Relaxed structures from a DFT study of Si at the coincidence interface of Cu(111) with Ta-terminated trigonal Ta2N(0001)

They can include metastable forms and reference structures, such as a clean host or a free molecule. Learned potentials proposed many of the starting structures, and made any amorphous part.

A periodic cell (Cu90N18SiTa36), relaxed in r2SCAN with the first 31 atoms held:
145
Lattice="8.849 2.1896 0 -6.3207 6.5687 0 0 0 24.4581" pbc="T T T"
N 0.414 4.614 19.546
N 3.371 5.349 19.546
N 1.256 7.543 19.546
N -0.437 1.718 19.59
N 2.528 2.434 19.555
N 5.494 3.158 19.59
N -2.545 3.871 19.59
N -4.647 6.081 19.555
N -1.689 6.802 19.555
Ta 1.271 1.219 20.847
Ta 4.208 1.929 20.847
Ta -2.966 5.6 20.847
Ta 7.206 2.64 20.903
Ta -0.844 3.46 20.903
Ta 2.095 4.14 20.853
Ta 4.999 4.837 20.903
Ta 0.005 6.324 20.853
Ta 2.941 7.042 20.853
Cu 0.53 4.938 23.033
Cu 3.032 5.288 23.033
Cu -3.376 7.295 23.031
Cu 1.479 7.28 23.033
Cu 0.284 0.52 23.115
Cu 1.645 2.766 23.072
Cu 4.096 3.133 23.115
Cu -1.868 5.094 23.115
Cu -4.493 5.151 23.072
Cu -0.961 7.4 23.072
Cu -0.794 2.678 23.284
Cu 6.504 2.988 23.284
Cu 5.651 5.271 23.284
Cu 2.954 2.178 0.718
Cu 1.73 4.36 0.682
Cu 0.373 6.523 0.681
Cu -4.645 6.577 0.721
Cu -2.128 6.555 0.719
Cu 2.924 6.617 0.683
Cu 0.459 2.135 0.81
Cu 5.404 2.169 0.808
Cu 7.934 2.173 0.76
Cu -0.81 4.325 0.759
Cu -3.362 4.438 0.809
Cu 4.225 4.433 0.758
Cu 6.733 4.374 0.882
Cu -0.844 1.442 2.849
Cu 1.691 1.447 2.831
Cu 4.191 1.435 2.828
Cu 0.423 3.645 2.817
Cu 2.937 3.638 2.796
Cu 5.45 3.632 2.845
Cu -2.12 3.655 2.848
Cu -3.392 5.845 2.832
Cu -0.858 5.826 2.798
Cu 1.671 5.828 2.771
Cu 4.185 5.839 2.813
Cu 0.405 8 2.813
Cu 2.935 8.022 2.798
Cu 0.402 0.711 4.882
Cu -0.861 2.91 4.886
Cu 1.663 2.912 4.882
Cu 4.191 2.907 4.878
Cu 6.727 2.898 4.877
Cu -4.662 5.082 4.877
Cu -2.119 5.095 4.884
Cu 0.406 5.1 4.887
Cu 2.921 5.092 4.884
Cu 5.456 5.089 4.876
Cu -3.387 7.281 4.889
Cu -0.851 7.28 4.881
Cu 1.672 7.274 4.883
Cu 0.383 2.179 6.934
Cu 2.937 2.187 6.913
Cu 5.464 2.179 6.929
Cu -3.393 4.338 6.922
Cu 6.716 4.354 6.936
Cu -4.678 6.537 6.908
Cu -2.112 6.526 6.921
Cu 7.96 2.167 6.952
Cu -0.851 4.339 6.968
Cu 1.666 4.36 6.986
Cu 4.202 4.38 6.951
Cu 0.4 6.543 6.985
Cu 2.919 6.546 6.989
Cu 4.226 1.395 8.907
Cu 1.663 1.467 8.885
Cu -3.435 5.784 8.897
Cu -0.881 1.473 9.013
Cu -2.175 3.589 9.009
Cu 3.037 3.644 9.01
Cu 5.484 3.616 9.016
Cu -0.883 5.71 9.039
Cu 2.842 8.069 9.019
Cu 0.458 3.593 9.11
Cu 1.652 5.814 9.092
Cu 4.185 5.871 9.082
Cu 0.34 7.997 9.075
Cu -3.42 7.263 10.765
Cu 0.481 1.119 11.091
Cu 4.479 2.596 11.103
Cu 2.057 2.974 11.115
Cu -2.577 4.969 11.113
Cu -4.963 5.394 11.135
Cu -1.012 6.874 11.145
Cu 6.884 2.925 11.171
Cu -0.944 3.09 11.165
Cu 5.361 4.926 11.17
Si 0.506 4.952 11.165
Cu 2.991 5.235 11.196
Cu 1.465 7.286 11.191
Ta 2.943 0.736 13.254
Ta 0.805 2.942 13.347
Ta 3.754 3.678 13.347
Ta -1.221 5.124 13.326
Ta 2.508 8.723 13.344
Ta 5.912 1.486 13.367
Ta -2.109 2.202 13.389
Ta 1.669 5.842 13.399
Ta 4.629 6.538 13.355
N -0.421 1.698 14.65
N 2.515 2.424 14.63
N 5.454 3.174 14.645
N -2.519 3.913 14.65
N -4.629 6.093 14.624
N -1.705 6.822 14.632
N 0.411 4.624 14.697
N 3.36 5.357 14.682
N 1.253 7.546 14.685
Ta 1.258 1.221 15.913
Ta 4.202 1.952 15.917
Ta 7.154 2.686 15.937
Ta -0.856 3.41 15.948
Ta 2.104 4.134 15.946
Ta 5.051 4.87 15.936
Ta -2.956 5.607 15.913
Ta -0.014 6.336 15.947
Ta 2.949 7.067 15.94
Ta 5.891 1.461 18.287
Ta 8.844 2.192 18.289
Ta 0.834 2.91 18.288
Ta 3.791 3.641 18.291
Ta 6.736 4.374 18.312
Ta -1.276 5.101 18.291
Ta 1.679 5.835 18.284
Ta 4.634 6.563 18.286
Ta -3.376 7.293 18.278

A periodic cell (Cu90N18SiTa36), relaxed in r2SCAN with the first 31 atoms held:
145
Lattice="8.849 2.1896 0 -6.3207 6.5687 0 0 0 24.4581" pbc="T T T"
N 0.414 4.614 19.546
N 3.371 5.349 19.546
N 1.256 7.543 19.546
N -0.437 1.718 19.59
N 2.528 2.434 19.555
N 5.494 3.158 19.59
N -2.545 3.871 19.59
N -4.647 6.081 19.555
N -1.689 6.802 19.555
Ta 1.271 1.219 20.847
Ta 4.208 1.929 20.847
Ta -2.966 5.6 20.847
Ta 7.206 2.64 20.903
Ta -0.844 3.46 20.903
Ta 2.095 4.14 20.853
Ta 4.999 4.837 20.903
Ta 0.005 6.324 20.853
Ta 2.941 7.042 20.853
Cu 0.53 4.938 23.033
Cu 3.032 5.288 23.033
Cu -3.376 7.295 23.031
Cu 1.479 7.28 23.033
Cu 0.284 0.52 23.115
Cu 1.645 2.766 23.072
Cu 4.096 3.133 23.115
Cu -1.868 5.094 23.115
Cu -4.493 5.151 23.072
Cu -0.961 7.4 23.072
Cu -0.794 2.678 23.284
Cu 6.504 2.988 23.284
Cu 5.651 5.271 23.284
Cu 2.956 2.184 0.72
Cu 1.733 4.366 0.685
Cu 0.377 6.528 0.684
Cu -4.643 6.583 0.72
Cu -2.124 6.56 0.719
Cu 2.927 6.621 0.684
Cu 0.462 2.142 0.81
Cu 5.407 2.174 0.809
Cu 7.938 2.179 0.762
Cu -0.808 4.33 0.762
Cu -3.359 4.442 0.808
Cu 4.229 4.438 0.761
Cu 6.736 4.379 0.884
Cu 4.197 1.446 2.828
Cu 1.695 1.457 2.829
Cu 2.945 3.648 2.799
Cu 0.429 3.656 2.819
Cu -0.851 5.835 2.8
Cu 1.678 5.838 2.778
Cu 4.193 5.848 2.817
Cu -3.384 5.854 2.828
Cu 0.413 8.011 2.819
Cu 2.941 8.03 2.8
Cu -0.837 1.454 2.851
Cu 5.458 3.639 2.85
Cu -2.116 3.663 2.85
Cu 0.411 0.723 4.881
Cu -0.855 2.925 4.887
Cu 1.671 2.926 4.881
Cu 4.201 2.92 4.882
Cu 6.74 2.914 4.887
Cu -4.65 5.096 4.879
Cu -2.112 5.107 4.882
Cu 0.415 5.114 4.894
Cu 2.932 5.104 4.893
Cu 5.463 5.1 4.886
Cu -3.38 7.295 4.881
Cu -0.842 7.295 4.88
Cu 1.681 7.289 4.892
Cu 0.395 2.191 6.931
Cu 2.945 2.205 6.91
Cu 5.48 2.195 6.932
Cu -3.38 4.359 6.93
Cu 6.731 4.374 6.949
Cu -2.103 6.548 6.91
Cu -4.666 6.559 6.908
Cu 7.976 2.185 6.966
Cu -0.845 4.357 6.967
Cu 1.676 4.377 6.993
Cu 4.212 4.391 6.966
Cu 0.411 6.562 6.993
Cu 2.937 6.564 6.992
Cu 4.244 1.433 8.908
Cu 1.671 1.5 8.907
Cu -3.423 5.81 8.909
Cu -0.866 1.487 9.029
Cu -2.143 3.619 9.029
Cu 5.5 3.637 9.029
Cu 3.034 3.694 9.033
Cu -0.86 5.727 9.035
Cu 2.846 8.082 9.032
Cu 0.457 3.607 9.092
Cu 1.674 5.834 9.098
Cu 4.21 5.895 9.09
Cu 0.353 8 9.091
Si 2.938 0.731 10.676
Cu 0.524 1.166 11.132
Cu 4.52 2.604 11.131
Cu -2.553 4.99 11.131
Cu 6.919 2.929 11.171
Cu 2.109 2.997 11.154
Cu -0.957 3.079 11.171
Cu 5.379 4.94 11.17
Cu 0.501 4.96 11.206
Cu 3.023 5.265 11.205
Cu -4.929 5.451 11.152
Cu -1.007 6.885 11.155
Cu 1.5 7.297 11.205
Ta 2.938 0.732 13.173
Ta 5.923 1.48 13.37
Ta 0.797 2.943 13.367
Ta 3.755 3.684 13.359
Ta 6.731 4.38 13.386
Ta -1.233 5.116 13.359
Ta 1.675 5.84 13.4
Ta 4.623 6.53 13.366
Ta 2.501 8.719 13.362
N 2.519 2.409 14.62
N -4.624 6.096 14.62
N -1.717 6.826 14.621
N -0.426 1.69 14.653
N 5.452 3.168 14.653
N -2.528 3.906 14.652
N 0.418 4.626 14.689
N 3.358 5.359 14.688
N 1.254 7.537 14.689
Ta 1.26 1.216 15.914
Ta 4.199 1.947 15.915
Ta 7.152 2.681 15.937
Ta -0.854 3.407 15.936
Ta 2.1 4.136 15.94
Ta 5.051 4.87 15.936
Ta -2.958 5.607 15.913
Ta -0.011 6.329 15.941
Ta 2.943 7.06 15.942
Ta 5.892 1.461 18.287
Ta 8.843 2.191 18.288
Ta 0.834 2.91 18.285
Ta 3.792 3.641 18.289
Ta 6.736 4.374 18.31
Ta -1.276 5.1 18.288
Ta 1.678 5.834 18.284
Ta 4.635 6.562 18.286
Ta -3.377 7.293 18.282

A periodic cell (Cu90N18SiTa36), relaxed in r2SCAN with the first 31 atoms held:
145
Lattice="8.849 2.1896 0 -6.3207 6.5687 0 0 0 24.4581" pbc="T T T"
N 0.414 4.614 19.546
N 3.371 5.349 19.546
N 1.256 7.543 19.546
N -0.437 1.718 19.59
N 2.528 2.434 19.555
N 5.494 3.158 19.59
N -2.545 3.871 19.59
N -4.647 6.081 19.555
N -1.689 6.802 19.555
Ta 1.271 1.219 20.847
Ta 4.208 1.929 20.847
Ta -2.966 5.6 20.847
Ta 7.206 2.64 20.903
Ta -0.844 3.46 20.903
Ta 2.095 4.14 20.853
Ta 4.999 4.837 20.903
Ta 0.005 6.324 20.853
Ta 2.941 7.042 20.853
Cu 0.53 4.938 23.033
Cu 3.032 5.288 23.033
Cu -3.376 7.295 23.031
Cu 1.479 7.28 23.033
Cu 0.284 0.52 23.115
Cu 1.645 2.766 23.072
Cu 4.096 3.133 23.115
Cu -1.868 5.094 23.115
Cu -4.493 5.151 23.072
Cu -0.961 7.4 23.072
Cu -0.794 2.678 23.284
Cu 6.504 2.988 23.284
Cu 5.651 5.271 23.284
Cu 2.955 2.179 0.718
Cu 1.734 4.362 0.683
Cu 0.376 6.524 0.681
Cu -4.642 6.579 0.721
Cu -2.125 6.557 0.72
Cu 2.927 6.619 0.682
Cu 0.462 2.137 0.81
Cu 5.406 2.17 0.807
Cu 7.937 2.175 0.758
Cu -0.808 4.327 0.759
Cu -3.359 4.439 0.809
Cu 4.228 4.435 0.759
Cu 6.736 4.375 0.881
Cu -0.839 1.445 2.847
Cu 4.196 1.439 2.828
Cu 1.694 1.451 2.831
Cu 2.943 3.64 2.796
Cu 5.456 3.634 2.844
Cu -2.115 3.656 2.845
Cu 0.428 3.65 2.816
Cu -3.385 5.848 2.829
Cu -0.852 5.828 2.799
Cu 1.677 5.831 2.771
Cu 4.19 5.842 2.814
Cu 0.41 8.002 2.812
Cu 2.939 8.024 2.796
Cu 0.409 0.713 4.88
Cu -0.854 2.912 4.881
Cu 1.667 2.919 4.882
Cu 4.199 2.911 4.878
Cu 6.735 2.903 4.877
Cu -4.654 5.09 4.874
Cu -2.112 5.096 4.877
Cu 0.416 5.108 4.892
Cu 2.928 5.094 4.883
Cu 5.462 5.092 4.876
Cu -3.381 7.287 4.885
Cu -0.844 7.285 4.879
Cu 1.678 7.279 4.885
Cu 0.387 2.176 6.935
Cu 2.938 2.197 6.908
Cu 5.478 2.182 6.926
Cu -3.384 4.341 6.916
Cu 6.728 4.36 6.936
Cu -2.107 6.53 6.909
Cu -4.667 6.55 6.91
Cu 7.971 2.171 6.953
Cu -0.839 4.346 6.952
Cu 1.672 4.368 6.998
Cu 4.205 4.382 6.951
Cu 2.932 6.547 6.978
Cu 0.409 6.557 6.999
Cu 4.218 1.41 8.881
Cu 1.676 1.48 8.897
Cu -3.427 5.787 8.889
Cu -0.882 1.452 9.032
Cu -2.134 3.616 8.994
Cu 5.482 3.628 9.002
Cu 3.029 3.664 9.028
Cu -0.87 5.725 9.024
Cu 2.871 8.055 8.999
Cu 0.451 3.584 9.091
Cu 1.666 5.827 9.098
Cu 4.212 5.867 9.083
Cu 0.337 8.01 9.11
Cu -3.367 7.246 10.759
Cu 0.536 1.109 11.09
Cu 4.551 2.571 11.105
Cu 2.114 2.958 11.143
Cu -2.529 4.941 11.095
Cu -4.92 5.377 11.118
Si 6.952 2.926 11.188
Cu -0.949 3.03 11.168
Cu 0.516 4.923 11.204
Cu 5.38 4.903 11.165
Cu 3.02 5.238 11.197
Cu -0.989 6.838 11.151
Cu 1.489 7.312 11.198
Ta 2.942 0.739 13.246
Ta 5.923 1.49 13.341
Ta -1.24 5.117 13.339
Ta 4.634 6.533 13.348
Ta 2.508 8.73 13.344
Ta 0.812 2.947 13.359
Ta 3.739 3.676 13.352
Ta 6.728 4.382 13.404
Ta 1.679 5.838 13.395
N 2.52 2.413 14.636
N -4.629 6.094 14.623
N -1.706 6.828 14.623
N -0.423 1.687 14.655
N 5.458 3.162 14.658
N -2.531 3.92 14.657
N 0.411 4.629 14.681
N 3.366 5.364 14.681
N 1.254 7.549 14.683
Ta 1.26 1.219 15.923
Ta 4.203 1.95 15.923
Ta -0.853 3.41 15.938
Ta 2.101 4.136 15.936
Ta 5.051 4.873 15.939
Ta -2.956 5.607 15.919
Ta -0.013 6.333 15.939
Ta 2.949 7.066 15.941
Ta 7.156 2.682 15.951
Ta 5.891 1.46 18.291
Ta 8.844 2.191 18.292
Ta 0.834 2.911 18.286
Ta 3.792 3.642 18.288
Ta 6.736 4.375 18.312
Ta -1.276 5.1 18.288
Ta 1.679 5.834 18.279
Ta 4.634 6.563 18.288
Ta -3.377 7.295 18.282

A periodic cell (Cu90N18SiTa36), relaxed in r2SCAN with the first 31 atoms held:
145
Lattice="8.849 2.1896 0 -6.3207 6.5687 0 0 0 24.4581" pbc="T T T"
N 0.414 4.614 19.546
N 3.371 5.349 19.546
N 1.256 7.543 19.546
N -0.437 1.718 19.59
N 2.528 2.434 19.555
N 5.494 3.158 19.59
N -2.545 3.871 19.59
N -4.647 6.081 19.555
N -1.689 6.802 19.555
Ta 1.271 1.219 20.847
Ta 4.208 1.929 20.847
Ta -2.966 5.6 20.847
Ta 7.206 2.64 20.903
Ta -0.844 3.46 20.903
Ta 2.095 4.14 20.853
Ta 4.999 4.837 20.903
Ta 0.005 6.324 20.853
Ta 2.941 7.042 20.853
Cu 0.53 4.938 23.033
Cu 3.032 5.288 23.033
Cu -3.376 7.295 23.031
Cu 1.479 7.28 23.033
Cu 0.284 0.52 23.115
Cu 1.645 2.766 23.072
Cu 4.096 3.133 23.115
Cu -1.868 5.094 23.115
Cu -4.493 5.151 23.072
Cu -0.961 7.4 23.072
Cu -0.794 2.678 23.284
Cu 6.504 2.988 23.284
Cu 5.651 5.271 23.284
Cu 2.962 2.174 0.718
Cu 1.74 4.356 0.681
Cu 0.383 6.518 0.681
Cu -4.635 6.573 0.719
Cu -2.118 6.551 0.719
Cu 2.933 6.612 0.683
Cu 0.468 2.131 0.807
Cu 5.413 2.163 0.806
Cu 7.944 2.168 0.759
Cu -0.803 4.32 0.761
Cu -3.352 4.434 0.81
Cu 4.235 4.429 0.761
Cu 6.742 4.37 0.882
Cu -0.826 1.435 2.846
Cu 1.705 1.441 2.828
Cu 4.206 1.429 2.826
Cu 0.441 3.638 2.815
Cu 2.955 3.631 2.798
Cu 5.467 3.622 2.845
Cu -3.373 5.839 2.829
Cu -0.839 5.818 2.798
Cu 1.689 5.819 2.772
Cu 4.203 5.832 2.816
Cu 0.422 7.992 2.812
Cu 2.954 8.014 2.797
Cu -2.107 3.646 2.852
Cu 0.426 0.701 4.88
Cu -0.835 2.9 4.882
Cu 1.688 2.904 4.882
Cu 4.215 2.897 4.881
Cu 6.756 2.89 4.875
Cu -4.633 5.074 4.878
Cu -2.095 5.083 4.878
Cu 0.433 5.09 4.891
Cu 2.948 5.081 4.89
Cu 5.474 5.071 4.883
Cu -3.365 7.274 4.883
Cu -0.827 7.272 4.875
Cu 1.696 7.264 4.88
Cu 0.421 2.162 6.933
Cu 2.971 2.178 6.917
Cu 5.508 2.171 6.917
Cu -3.357 4.316 6.913
Cu 6.753 4.342 6.935
Cu -4.644 6.53 6.909
Cu -2.084 6.515 6.905
Cu 7.995 2.153 6.951
Cu -0.821 4.325 6.96
Cu 1.7 4.349 6.994
Cu 4.219 4.356 6.983
Cu 0.428 6.533 6.987
Cu 2.953 6.536 6.981
Cu 4.297 1.385 8.878
Cu 1.713 1.45 8.896
Cu -3.392 5.76 8.877
Cu -0.844 1.444 9.015
Cu -2.112 3.575 9.017
Cu 5.524 3.605 9.013
Cu -0.847 5.691 9.032
Cu 2.889 8.061 9.016
Cu 0.481 3.567 9.084
Cu 3.033 3.626 9.084
Cu 1.694 5.816 9.089
Cu 4.232 5.858 9.07
Cu 0.39 7.973 9.081
Cu -3.31 7.231 10.74
Cu 0.573 1.132 11.102
Cu 4.522 2.598 11.109
Cu -2.485 4.952 11.09
Cu -4.891 5.385 11.116
Cu -0.913 6.874 11.138
Si 2.152 2.919 11.161
Cu 6.938 2.897 11.171
Cu -0.958 3.023 11.169
Cu 0.534 4.895 11.203
Cu 5.395 4.926 11.166
Cu 3.029 5.209 11.189
Cu 1.548 7.27 11.201
Ta 2.928 0.745 13.238
Ta 0.811 2.951 13.344
Ta -1.239 5.121 13.341
Ta 4.627 6.536 13.347
Ta 5.906 1.49 13.36
Ta 3.736 3.679 13.353
Ta 6.728 4.384 13.391
Ta 1.67 5.848 13.407
Ta 2.507 8.736 13.352
N -2.531 3.914 14.648
N -4.633 6.095 14.625
N -1.715 6.83 14.625
N -0.424 1.695 14.653
N 2.512 2.42 14.65
N 5.443 3.17 14.654
N 0.406 4.631 14.689
N 3.359 5.365 14.684
N 1.248 7.548 14.677
Ta 1.251 1.219 15.924
Ta 4.201 1.95 15.929
Ta 7.148 2.681 15.937
Ta -0.86 3.412 15.937
Ta 2.095 4.14 15.945
Ta 5.047 4.873 15.934
Ta -2.961 5.61 15.909
Ta -0.018 6.338 15.943
Ta 2.944 7.067 15.94
Ta 5.89 1.462 18.291
Ta 8.843 2.192 18.289
Ta 0.834 2.911 18.289
Ta 3.79 3.642 18.29
Ta 6.735 4.375 18.309
Ta -1.276 5.101 18.288
Ta 1.678 5.835 18.281
Ta 4.633 6.563 18.287
Ta -3.377 7.293 18.28

A periodic cell (Cu90N18SiTa36), relaxed in r2SCAN with the first 31 atoms held:
145
Lattice="8.849 2.1896 0 -6.3207 6.5687 0 0 0 24.4581" pbc="T T T"
N 0.414 4.614 19.546
N 3.371 5.349 19.546
N 1.256 7.543 19.546
N -0.437 1.718 19.59
N 2.528 2.434 19.555
N 5.494 3.158 19.59
N -2.545 3.871 19.59
N -4.647 6.081 19.555
N -1.689 6.802 19.555
Ta 1.271 1.219 20.847
Ta 4.208 1.929 20.847
Ta -2.966 5.6 20.847
Ta 7.206 2.64 20.903
Ta -0.844 3.46 20.903
Ta 2.095 4.14 20.853
Ta 4.999 4.837 20.903
Ta 0.005 6.324 20.853
Ta 2.941 7.042 20.853
Cu 0.53 4.938 23.033
Cu 3.032 5.288 23.033
Cu -3.376 7.295 23.031
Cu 1.479 7.28 23.033
Cu 0.284 0.52 23.115
Cu 1.645 2.766 23.072
Cu 4.096 3.133 23.115
Cu -1.868 5.094 23.115
Cu -4.493 5.151 23.072
Cu -0.961 7.4 23.072
Cu -0.794 2.678 23.284
Cu 6.504 2.988 23.284
Cu 5.651 5.271 23.284
Cu 2.954 2.175 0.718
Cu 1.732 4.358 0.682
Cu 0.375 6.52 0.681
Cu -4.644 6.574 0.723
Cu -2.127 6.553 0.718
Cu 2.925 6.614 0.683
Cu 0.46 2.133 0.809
Cu 5.404 2.167 0.806
Cu 7.936 2.17 0.759
Cu -0.81 4.322 0.761
Cu -3.361 4.436 0.809
Cu 4.227 4.432 0.759
Cu 6.734 4.372 0.884
Cu -0.84 1.436 2.849
Cu 1.692 1.443 2.83
Cu 4.193 1.431 2.827
Cu 0.427 3.64 2.816
Cu 2.942 3.633 2.795
Cu 5.453 3.626 2.846
Cu -3.386 5.84 2.831
Cu -0.855 5.821 2.796
Cu 1.674 5.822 2.773
Cu 4.189 5.835 2.815
Cu 0.406 7.996 2.811
Cu 2.937 8.015 2.798
Cu -2.12 3.651 2.852
Cu 0.407 0.7 4.88
Cu -0.86 2.901 4.883
Cu 1.667 2.906 4.881
Cu 4.196 2.9 4.88
Cu 6.732 2.893 4.879
Cu -4.654 5.077 4.878
Cu -2.114 5.092 4.887
Cu 0.409 5.092 4.887
Cu 2.928 5.083 4.885
Cu 5.458 5.08 4.881
Cu -3.385 7.276 4.887
Cu -0.848 7.274 4.879
Cu 1.673 7.268 4.881
Cu 0.386 2.166 6.925
Cu 2.942 2.179 6.914
Cu 5.474 2.169 6.93
Cu 7.97 2.157 6.949
Cu -3.382 4.327 6.917
Cu 6.72 4.341 6.947
Cu -4.67 6.533 6.913
Cu -2.108 6.533 6.927
Cu -0.852 4.326 6.965
Cu 1.665 4.354 6.981
Cu 4.209 4.366 6.962
Cu 0.403 6.528 6.981
Cu 2.927 6.539 6.979
Cu 4.231 1.428 8.927
Cu 1.665 1.466 8.893
Cu -3.423 5.77 8.883
Cu -0.874 1.451 9.015
Cu -2.155 3.574 9.022
Cu 3.006 3.665 9.003
Cu -0.883 5.696 9.03
Cu 2.858 8.065 9.018
Cu 0.453 3.572 9.091
Cu 5.478 3.595 9.051
Cu 1.664 5.804 9.092
Cu 4.2 5.873 9.072
Cu 0.37 7.956 9.051
Cu -3.397 7.216 10.752
Cu 0.516 1.126 11.099
Si 4.518 2.518 11.143
Cu 2.145 2.953 11.145
Cu -2.532 4.93 11.105
Cu -4.938 5.381 11.126
Cu -0.98 6.872 11.138
Cu 6.891 2.899 11.161
Cu -0.97 3.025 11.165
Cu 0.5 4.909 11.203
Cu 5.341 4.887 11.181
Cu 2.988 5.263 11.195
Cu 1.495 7.277 11.194
Ta 2.936 0.746 13.247
Ta 3.759 3.67 13.343
Ta -1.237 5.124 13.344
Ta 4.629 6.529 13.346
Ta 2.498 8.724 13.338
Ta 5.908 1.494 13.359
Ta -2.102 2.208 13.406
Ta 0.801 2.943 13.35
Ta 1.671 5.842 13.396
N 2.517 2.417 14.637
N -4.627 6.096 14.615
N -1.714 6.828 14.631
N -0.416 1.687 14.652
N 5.45 3.168 14.66
N -2.532 3.918 14.654
N 0.412 4.625 14.681
N 3.362 5.37 14.68
N 1.258 7.549 14.682
Ta 1.256 1.218 15.919
Ta 4.202 1.95 15.927
Ta 7.156 2.684 15.944
Ta -0.854 3.41 15.933
Ta 2.101 4.136 15.935
Ta 5.049 4.874 15.94
Ta -2.958 5.606 15.918
Ta -0.012 6.334 15.937
Ta 2.948 7.068 15.943
Ta -0.005 0.005 18.292
Ta 5.891 1.46 18.289
Ta 0.836 2.912 18.285
Ta 3.792 3.642 18.291
Ta 6.736 4.375 18.31
Ta -1.276 5.1 18.288
Ta 1.679 5.836 18.278
Ta 4.634 6.563 18.29
Ta -3.376 7.294 18.281

A periodic cell (Cu90N18SiTa36), relaxed in r2SCAN with the first 31 atoms held:
145
Lattice="8.849 2.1896 0 -6.3207 6.5687 0 0 0 24.4581" pbc="T T T"
N 0.414 4.614 19.546
N 3.371 5.349 19.546
N 1.256 7.543 19.546
N -0.437 1.718 19.59
N 2.528 2.434 19.555
N 5.494 3.158 19.59
N -2.545 3.871 19.59
N -4.647 6.081 19.555
N -1.689 6.802 19.555
Ta 1.271 1.219 20.847
Ta 4.208 1.929 20.847
Ta -2.966 5.6 20.847
Ta 7.206 2.64 20.903
Ta -0.844 3.46 20.903
Ta 2.095 4.14 20.853
Ta 4.999 4.837 20.903
Ta 0.005 6.324 20.853
Ta 2.941 7.042 20.853
Cu 0.53 4.938 23.033
Cu 3.032 5.288 23.033
Cu -3.376 7.295 23.031
Cu 1.479 7.28 23.033
Cu 0.284 0.52 23.115
Cu 1.645 2.766 23.072
Cu 4.096 3.133 23.115
Cu -1.868 5.094 23.115
Cu -4.493 5.151 23.072
Cu -0.961 7.4 23.072
Cu -0.794 2.678 23.284
Cu 6.504 2.988 23.284
Cu 5.651 5.271 23.284
Cu 2.957 2.183 0.721
Cu 1.733 4.365 0.683
Cu 0.375 6.529 0.682
Cu -4.643 6.584 0.722
Cu -2.126 6.559 0.721
Cu 2.927 6.622 0.683
Cu 0.461 2.142 0.812
Cu 5.406 2.174 0.81
Cu 7.938 2.178 0.761
Cu -0.809 4.331 0.76
Cu -3.36 4.442 0.81
Cu 4.227 4.438 0.76
Cu 6.735 4.379 0.883
Cu -0.838 1.45 2.849
Cu 4.197 1.442 2.831
Cu 1.696 1.459 2.833
Cu 2.942 3.648 2.8
Cu 5.454 3.641 2.848
Cu -2.115 3.665 2.849
Cu 0.428 3.656 2.818
Cu -0.852 5.837 2.801
Cu 1.677 5.838 2.77
Cu 4.19 5.848 2.817
Cu -3.388 5.854 2.833
Cu 0.412 8.01 2.817
Cu 2.941 8.029 2.801
Cu 0.413 0.72 4.881
Cu -0.854 2.918 4.882
Cu 1.669 2.928 4.887
Cu 4.198 2.916 4.881
Cu 6.735 2.913 4.88
Cu -4.654 5.094 4.887
Cu -2.114 5.109 4.882
Cu 0.415 5.113 4.892
Cu 2.93 5.104 4.889
Cu 5.465 5.103 4.88
Cu -3.38 7.295 4.892
Cu -0.839 7.293 4.888
Cu 1.681 7.286 4.888
Cu 0.395 2.195 6.932
Cu 2.941 2.207 6.92
Cu 5.482 2.191 6.932
Cu 7.975 2.199 6.948
Cu -3.384 4.356 6.932
Cu 4.224 4.384 6.949
Cu 6.73 4.373 6.945
Cu -2.1 6.549 6.92
Cu -4.667 6.555 6.919
Cu -0.858 4.35 6.95
Cu 1.677 4.383 6.999
Cu 0.418 6.555 7.001
Cu 2.928 6.561 6.998
Cu 4.238 1.437 8.901
Cu 1.671 1.493 8.901
Cu -3.416 5.812 8.903
Cu -0.864 1.494 9.024
Cu -2.148 3.618 9.025
Cu 5.504 3.632 9.024
Cu 3.032 3.69 9.033
Cu -0.862 5.73 9.035
Cu 2.85 8.082 9.034
Cu 0.467 3.616 9.09
Si 1.675 5.834 9.122
Cu 4.198 5.897 9.088
Cu 0.357 7.988 9.089
Cu 2.94 0.73 10.767
Cu 0.511 1.153 11.103
Cu 4.517 2.623 11.101
Cu -2.534 4.984 11.103
Cu 6.916 2.929 11.17
Cu 2.097 2.99 11.152
Cu -0.953 3.077 11.171
Cu 5.379 4.945 11.169
Cu 0.509 4.965 11.195
Cu 3.015 5.269 11.194
Cu -4.919 5.442 11.151
Cu -1.003 6.899 11.152
Cu 1.5 7.288 11.195
Ta 2.935 0.735 13.261
Ta 3.75 3.677 13.34
Ta -1.239 5.125 13.341
Ta 4.625 6.535 13.35
Ta 2.509 8.723 13.342
Ta 5.918 1.482 13.351
Ta 0.799 2.941 13.35
Ta 6.73 4.382 13.388
Ta 1.674 5.841 13.411
N -0.424 1.691 14.648
N 2.515 2.42 14.631
N 5.45 3.168 14.648
N -2.529 3.912 14.647
N -4.63 6.091 14.63
N -1.71 6.827 14.629
N 0.409 4.623 14.682
N 3.364 5.356 14.681
N 1.252 7.549 14.681
Ta 1.256 1.219 15.918
Ta 4.202 1.95 15.917
Ta 7.153 2.683 15.936
Ta -0.854 3.41 15.935
Ta 2.099 4.132 15.938
Ta 5.049 4.87 15.935
Ta -2.959 5.605 15.917
Ta -0.016 6.333 15.937
Ta 2.945 7.065 15.938
Ta 5.891 1.46 18.288
Ta 8.844 2.191 18.289
Ta 0.834 2.91 18.287
Ta 3.791 3.641 18.289
Ta 6.736 4.374 18.31
Ta -1.276 5.101 18.289
Ta 1.679 5.835 18.279
Ta 4.634 6.563 18.288
Ta -3.377 7.293 18.278
